Relaxed structures from a DFT study of these cases:
- solid Ti(C14H25N2)2(NMe2)2 (C14H25N2 has SMILES CC(=NC1CCCCC1)[N-]C1CCCCC1); molecular crystal, 2 formula units per primitive cell
- gaseous Ti(C14H25N2)2(NMe2)2 (C14H25N2 has SMILES CC(=NC1CCCCC1)[N-]C1CCCCC1); 2 formula units per primitive cell

They can include metastable forms, forms that only their symmetry keeps from distorting, and reference structures, such as a clean host or a free molecule. Many lattices were held, and may come from another functional.

The crystal (TiC32H62N6), relaxed in rev-vdW-DF2 with the lattice free:
{"group": "P2_1", "cell": {"a": 10.413, "b": 9.181, "c": 18.048, "beta": 104.21}, "sites": [["C", "2a", 0.0086, 0.7209, 0.1494], ["C", "2a", 0.0163, 0.6001, 0.6919], ["C", "2a", 0.0402, 0.9706, 0.0993], ["C", "2a", 0.0527, 0.3567, 0.4095], ["C", "2a", 0.0562, 0.7504, 0.5821], ["C", "2a", 0.0874, 0.4514, 0.9636], ["C", "2a", 0.0921, 0.2066, 0.2989], ["C", "2a", 0.107, 0.8234, 0.1239], ["C", "2a", 0.1194, 0.2009, 0.9131], ["C", "2a", 0.1197, 0.6772, 0.6585], ["C", "2a", 0.1561, 0.2813, 0.3755], ["C", "2a", 0.1845, 0.348, 0.9386], ["C", "2a", 0.1912, 0.3448, 0.1793], ["C", "2a", 0.1938, 0.2588, 0.6629], ["C", "2a", 0.2108, 0.1507, 0.6015], ["C", "2a", 0.2121, 0.6834, 0.3393], ["C", "2a", 0.2313, 0.8703, 0.4316], ["C", "2a", 0.2467, 0.2034, 0.2163], ["C", "2a", 0.32, 0.0409, 0.635], ["C", "2a", 0.3234, 0.3396, 0.6975], ["C", "2a", 0.3341, 0.7085, 0.9087], ["C", "2a", 0.3395, 0.7738, 0.1866], ["C", "2a", 0.3639, 0.665, 0.129], ["C", "2a", 0.3756, 0.8324, 0.8627], ["C", "2a", 0.4243, 0.1844, 0.1507], ["C", "2a", 0.439, 0.2351, 0.7287], ["C", "2a", 0.4506, 0.1196, 0.6687], ["C", "2a", 0.4544, 0.7741, 0.8078], ["C", "2a", 0.4544, 0.6177, 0.9495], ["C", "2a", 0.4684, 0.0591, 0.1064], ["C", "2a", 0.4768, 0.4786, 0.5505], ["C", "2a", 0.4995, 0.6998, 0.6202], ["H", "2a", 0.0071, 0.4468, 0.3712], ["H", "2a", 0.0132, 0.6656, 0.5396], ["H", "2a", 0.0137, 0.268, 0.7987], ["H", "2a", 0.0185, 0.0232, 0.1499], ["H", "2a", 0.0302, 0.0101, 0.3456], ["H", "2a", 0.0415, 0.2931, 0.2593], ["H", "2a", 0.0567, 0.6148, 0.1661], ["H", "2a", 0.0628, 0.4069, 0.0155], ["H", "2a", 0.0632, 0.5509, 0.7479], ["H", "2a", 0.0846, 0.3333, 0.1521], ["H", "2a", 0.0967, 0.1454, 0.9629], ["H", "2a", 0.1004, 0.4072, 0.4651], ["H", "2a", 0.1046, 0.6687, 0.3352], ["H", "2a", 0.1107, 0.0425, 0.08], ["H", "2a", 0.1145, 0.3376, 0.6391], ["H", "2a", 0.1166, 0.0945, 0.5764], ["H", "2a", 0.1249, 0.8603, 0.4316], ["H", "2a", 0.1297, 0.7749, 0.0721], ["H", "2a", 0.1321, 0.8074, 0.56], ["H", "2a", 0.1342, 0.5586, 0.9797], ["H", "2a", 0.1613, 0.1986, 0.7085], ["H", "2a", 0.1704, 0.7614, 0.6994], ["H", "2a", 0.1886, 0.1291, 0.8926], ["H", "2a", 0.197, 0.5999, 0.6517], ["H", "2a", 0.2015, 0.4315, 0.2226], ["H", "2a", 0.2098, 0.1977, 0.4154], ["H", "2a", 0.2172, 0.3975, 0.8903], ["H", "2a", 0.2314, 0.3597, 0.3668], ["H", "2a", 0.2316, 0.65, 0.2847], ["H", "2a", 0.2379, 0.2111, 0.5543], ["H", "2a", 0.2412, 0.381, 0.1358], ["H", "2a", 0.2625, 0.6374, 0.8692], ["H", "2a", 0.2629, 0.9824, 0.448], ["H", "2a", 0.2659, 0.6083, 0.3847], ["H", "2a", 0.2731, 0.6365, 0.0861], ["H", "2a", 0.2745, 0.3329, 0.9853], ["H", "2a", 0.2821, 0.7526, 0.9503], ["H", "2a", 0.2859, 0.7952, 0.4769], ["H", "2a", 0.2876, 0.8933, 0.8308], ["H", "2a", 0.2905, 0.9767, 0.6801], ["H", "2a", 0.3117, 0.4129, 0.7441], ["H", "2a", 0.333, 0.9623, 0.5911], ["H", "2a", 0.3503, 0.4095, 0.654], ["H", "2a", 0.3617, 0.2563, 0.1068], ["H", "2a", 0.3672, 0.4842, 0.5414], ["H", "2a", 0.3804, 0.9973, 0.0755], ["H", "2a", 0.3909, 0.7036, 0.764], ["H", "2a", 0.3912, 0.7055, 0.6156], ["H", "2a", 0.4072, 0.5641, 0.1575], ["H", "2a", 0.4161, 0.1774, 0.7781], ["H", "2a", 0.4231, 0.527, 0.9811], ["H", "2a", 0.4358, 0.7099, 0.0992], ["H", "2a", 0.4371, 0.9113, 0.9027], ["H", "2a", 0.4498, 0.2578, 0.3277], ["H", "2a", 0.4695, 0.4831, 0.8524], ["H", "2a", 0.4702, 0.5414, 0.3053], ["H", "2a", 0.4788, 0.1868, 0.0072], ["H", "2a", 0.4816, 0.2592, 0.4297], ["H", "2a", 0.4846, 0.1753, 0.6226], ["H", "2a", 0.4874, 0.8645, 0.7765], ["H", "2a", 0.495, 0.8632, 0.4494], ["H", "2a", 0.4998, 0.5322, 0.4999], ["N", "2a", 0.1916, 0.1355, 0.2673], ["N", "2a", 0.2266, 0.8415, 0.1842], ["N", "2a", 0.2535, 0.8327, 0.3577], ["N", "2a", 0.3502, 0.1332, 0.2039], ["N", "2a", 0.4371, 0.8147, 0.2471], ["N", "2a", 0.4558, 0.0498, 0.3789], ["Ti", "2a", 0.3261, 0.9634, 0.2931]]}

A free molecule (32 C, 62 H, 6 N and 1 Ti atoms), relaxed in rev-vdW-DF2:
101
pbc="F F F"
H -0.717 -1.798 3.795
H 0.556 -1.86 2.536
H -0.734 -3.095 2.567
H -3.019 -2.454 2.018
H -3.37 -0.774 1.516
H -2.964 -1.145 3.222
H -3.706 2.089 -0.224
H -2.21 1.969 -1.201
H -2.41 3.302 -0.029
H -2.399 2.81 2.356
H -2.116 1.135 2.914
H -3.665 1.581 2.131
H 3.848 -1.161 1.31
H 3.409 -0.098 2.666
H 3.918 0.609 1.119
H -0.386 0.933 -4.105
H -1.884 -0.002 -3.897
H -0.327 -0.846 -4.019
H 0.893 4.558 5.308
H -0.457 3.688 4.558
H 2.642 -5.499 -2.428
H 1.026 -4.879 -2.044
H 3.353 5.104 -2.412
H 2.594 4.641 -0.879
H -4.832 -3.34 -0.287
H -5.352 -4.265 -1.708
H 0.907 2.124 5.949
H 2.363 2.563 5.042
H 2.21 4.396 3.201
H 0.651 5.17 2.88
H 2.172 -3.347 -3.647
H 3.538 -3.175 -2.535
H 3.548 -4.547 -0.318
H 2.18 -5.61 0.045
H 4.273 2.923 -1.556
H 3.458 2.714 -3.114
H 1.408 4.221 -3.684
H 0.854 5.41 -2.495
H -5.781 -1.803 -2.014
H -4.629 -2.414 -3.212
H -3.012 -4.343 -2.554
H -3.084 -5.01 -0.915
H 1.432 0.406 4.181
H -0.134 1.172 3.883
H 1.205 3.445 1.134
H -0.28 3.03 1.995
H 1.993 -1.212 -2.329
H 0.636 -2.294 -1.974
H 0.66 -3.638 0.273
H 2.054 -3.458 1.348
H 2.781 0.898 -1.525
H 2.239 2.105 -0.348
H -0.613 3.363 -2.512
H 0.16 3.584 -0.935
H -3.907 -0.906 -0.62
H -3.812 -0.25 -2.26
H -2.244 -2.863 0.042
H -1.129 -3.45 -1.195
H 2.506 1.912 2.526
H 3.163 -1.976 -0.303
H 1.109 1.695 -3.146
H -2.095 -1.939 -2.858
N -1.328 -1.176 1.866
N -2.001 1.395 0.822
N 1.052 0.767 1.517
N 1.351 -1.06 0.291
N 0.081 0.965 -1.447
N -1.322 -0.75 -1.3
C -0.513 -2.017 2.724
C -2.732 -1.39 2.163
C -2.602 2.222 -0.209
C -2.565 1.738 2.114
C 3.352 -0.221 1.574
C -0.822 0.054 -3.617
C 0.645 3.785 4.562
C 2.108 -4.677 -1.923
C 2.684 4.361 -1.946
C -4.615 -3.524 -1.357
C 1.266 2.442 4.956
C 1.118 4.214 3.17
C 2.443 -3.334 -2.578
C 2.452 -4.653 -0.431
C 3.285 2.957 -2.048
C 1.299 4.406 -2.598
C -4.763 -2.212 -2.132
C -3.193 -4.077 -1.494
C 0.954 1.365 3.913
C 0.81 3.143 2.119
C 1.729 -2.18 -1.87
C 1.755 -3.492 0.286
C 2.355 1.911 -1.428
C 0.363 3.353 -1.996
C -3.726 -1.183 -1.675
C -2.147 -3.055 -1.039
C 1.404 1.78 2.499
C 2.065 -2.135 -0.37
C 0.959 1.936 -2.072
C -2.287 -1.722 -1.786
C 1.913 -0.191 1.113
C -0.673 0.11 -2.115
Ti -0.627 0.041 0.506
